Relaxed surfaces of V5S8 (C2/m)

Miller indices refer to the conventional cell with roughly a = 11.4 Å, b = 6.7 Å, c = 8.0 Å, beta = 133.8°. A slab's termination, or an adsorbate's site, needn't be the most stable one. Unless it was free, the lattice is the bulk crystal's, which may come from another functional.

A (11-1) slab (32 S and 20 V atoms), relaxed in r2SCAN:
52
Lattice="6.5982 0 0 1.6719 6.5466 0 0 0 33.4664" pbc="T T F"
S 6.873 5.257 7.21
S 6.078 1.78 7.251
S 3.053 2.701 7.707
S 3.862 5.877 7.777
V 4.138 0.669 7.901
V 5.125 3.823 7.948
V 1.761 6.483 8.786
S 4.543 0.523 10.069
V 3.307 2.695 10.081
S 5.448 3.697 10.127
V 4.187 5.684 10.212
S 2.023 4.655 10.345
S 1.356 1.254 10.441
S 3.421 2.545 12.538
S 4.465 5.685 12.627
V 2.311 4.707 12.779
S 5.973 0.072 12.993
V 1.451 1.105 12.952
S 6.936 3.246 13.094
V 4.81 3.792 14.123
S 2.685 4.343 15.139
S 1.978 0.959 15.236
V 8.177 6.475 15.259
V 7.314 2.87 15.437
S 5.155 1.901 15.61
S 6.203 5.035 15.725
S 1.644 6.352 17.742
S 1.02 2.939 17.856
V 5.459 1.97 18.03
S 4.197 3.881 18.23
V 6.268 4.911 18.208
S 3.49 0.498 18.327
V 1.365 1.049 19.343
S 5.837 1.594 20.372
V 4.724 3.735 20.514
S 6.8 4.769 20.473
V 3.863 0.134 20.687
S 3.381 5.702 20.839
S 2.753 2.296 20.928
S 4.818 3.587 23.025
S 4.151 0.186 23.121
S 0.726 1.144 23.34
V 3.659 5.703 23.254
V 2.868 2.146 23.385
S 1.631 4.318 23.397
V 6.086 4.904 24.68
V 1.049 1.018 25.518
V 2.037 4.172 25.565
S 3.984 5.511 25.689
S 3.121 2.14 25.76
S 6.694 3.061 26.214
S 7.572 6.131 26.257

A (010) slab (64 S and 40 V atoms), relaxed in r2SCAN:
104
Lattice="8.193 0 0 0.2751 16.1171 0 0 0 28.217" pbc="T T F"
S 6.242 0.509 7.283
S 2.121 7.682 7.285
S 6.38 8.567 7.283
S 2.258 15.741 7.285
V 4.113 0.031 7.884
V 4.251 8.09 7.884
S 8.223 2.478 8.844
S 8.251 5.7 8.806
S 8.361 10.537 8.844
S 8.388 13.759 8.806
V 0.078 0.045 8.862
V 0.216 8.104 8.862
S 4.587 6.304 9.113
S 4.724 14.363 9.113
S 3.753 1.779 9.175
V 2.232 6.191 9.214
S 3.891 9.838 9.175
V 2.37 14.25 9.214
V 6.077 1.822 9.271
V 6.214 9.88 9.271
S 6.525 0.244 10.738
S 5.957 3.68 10.699
V 0.213 4.14 10.721
S 2.55 4.349 10.656
S 1.805 7.829 10.715
V 4.201 8.025 10.71
S 6.663 8.303 10.738
S 6.095 11.739 10.699
V 0.351 12.199 10.721
S 2.687 12.408 10.656
S 1.942 15.887 10.715
V 4.339 16.083 10.71
S 0.512 2.352 12.263
S 7.914 5.746 12.311
V 2.02 6.021 12.32
S 0.649 10.41 12.263
S 8.052 13.805 12.311
V 2.157 14.08 12.32
V 4.237 4.003 12.406
V 4.375 12.061 12.406
S 4.007 1.561 12.517
V 6.392 2.025 12.478
S 4.426 6.431 12.47
S 4.145 9.62 12.517
V 6.53 10.083 12.478
S 4.564 14.489 12.47
V 0.154 4.011 13.795
V 0.292 12.069 13.795
S 2.499 4.39 14.043
S 2.637 12.449 14.043
S 6.584 0.276 14.142
S 5.956 3.696 14.075
S 6.721 8.335 14.142
S 6.093 11.755 14.075
S 1.985 7.641 14.174
S 2.122 15.699 14.174
V 4.33 8.02 14.422
V 4.467 16.079 14.422
V 6.147 1.948 15.739
S 0.339 2.411 15.7
S 8.251 5.6 15.747
V 6.285 10.006 15.739
S 0.477 10.469 15.7
S 8.388 13.659 15.747
V 0.247 8.028 15.811
V 0.384 16.087 15.811
V 2.464 6.01 15.897
S 4.763 6.284 15.906
V 2.602 14.068 15.897
S 4.901 14.343 15.906
S 3.835 1.62 15.954
S 3.972 9.679 15.954
S 6.582 0.292 17.518
S 6.014 3.728 17.479
V 0.283 4.006 17.507
S 2.679 4.202 17.502
V 4.271 7.891 17.496
S 6.72 8.351 17.518
S 6.152 11.786 17.479
V 0.42 12.065 17.507
S 2.817 12.261 17.502
V 4.409 15.949 17.496
S 1.934 7.682 17.561
S 2.072 15.74 17.561
V 6.463 2.15 18.946
V 6.601 10.209 18.946
S 0.593 2.193 19.042
V 2.252 5.84 19.003
S 0.731 10.252 19.042
V 2.389 13.898 19.003
S 8.09 5.727 19.104
S 8.228 13.785 19.104
S 4.316 1.494 19.373
V 4.269 3.927 19.355
S 4.426 6.331 19.411
S 4.454 9.553 19.373
V 4.406 11.986 19.355
S 4.564 14.389 19.411
V 0.233 3.941 20.333
V 0.371 11.999 20.333
S 6.297 3.464 20.934
S 2.363 4.349 20.932
S 6.435 11.522 20.934
S 2.501 12.407 20.932
